Relaxed structures: W(110) on SrF2(111) (fluorite structure)

The metal film is strained to fit the substrate, and the learned potential PET-MAD placed it. DFT then relaxed the substrate's upper half and the film's two nearest planes, with the rest of the film rigid.

The substrate's slab alone (24 F and 12 Sr atoms), relaxed in r2SCAN+rVV10:
36
Lattice="6.1129 3.5293 0 -4.0753 7.0586 0 0 0 28.4684" pbc="T T F"
F 0.007 2.352 5.5
F -2.031 5.881 5.5
F 2.044 5.881 5.5
F 0.007 9.411 5.5
Sr 0.004 4.706 6.324
Sr 4.08 4.706 6.324
Sr -2.033 8.235 6.324
Sr 2.042 8.235 6.324
F -2.032 3.53 7.173
F 2.043 3.53 7.173
F -4.07 7.059 7.173
F 0.005 7.059 7.173
F 0.002 4.705 8.812
F 4.077 4.705 8.812
F -2.036 8.234 8.812
F 2.039 8.234 8.812
Sr 0 0 9.663
Sr -2.038 3.529 9.663
Sr 2.038 3.529 9.663
Sr 0 7.059 9.663
F 0.001 2.353 10.514
F 4.076 2.353 10.514
F -2.036 5.882 10.514
F 2.039 5.882 10.514
F -2.036 3.526 12.153
F 2.039 3.525 12.153
F -4.074 7.055 12.153
F 0.002 7.055 12.153
Sr -0.001 2.35 13.002
Sr -2.038 5.88 13.002
Sr 2.037 5.88 13.002
Sr -0.001 9.409 13.002
F 0 4.703 13.824
F 4.075 4.703 13.824
F -2.037 8.232 13.824
F 2.038 8.232 13.824

The strained film alone (32 W atoms), relaxed in r2SCAN+rVV10:
32
Lattice="6.1129 3.5293 0 -4.0753 7.0586 0 0 0 28.4684" pbc="T T F"
W 1.262 2.934 16.219
W 4.064 3.375 16.219
W -1.03 5.14 16.219
W 1.771 5.581 16.219
W 4.573 6.022 16.219
W -3.323 7.346 16.219
W -0.521 7.787 16.219
W 2.281 8.228 16.219
W -0.398 1.395 18.362
W 2.404 1.836 18.362
W 0.111 4.042 18.362
W 2.913 4.483 18.362
W -2.181 6.248 18.362
W 0.621 6.689 18.362
W 3.423 7.13 18.362
W 1.13 9.336 18.362
W 1.256 2.938 20.583
W 4.057 3.38 20.583
W -1.037 5.144 20.583
W 1.765 5.585 20.583
W 4.567 6.027 20.583
W -3.329 7.35 20.583
W -0.527 7.791 20.583
W 2.275 8.232 20.583
W -0.4 1.394 22.818
W 2.402 1.835 22.818
W 0.11 4.041 22.818
W 2.911 4.482 22.818
W -2.183 6.247 22.818
W 0.619 6.688 22.818
W 3.421 7.13 22.818
W 1.128 9.335 22.818
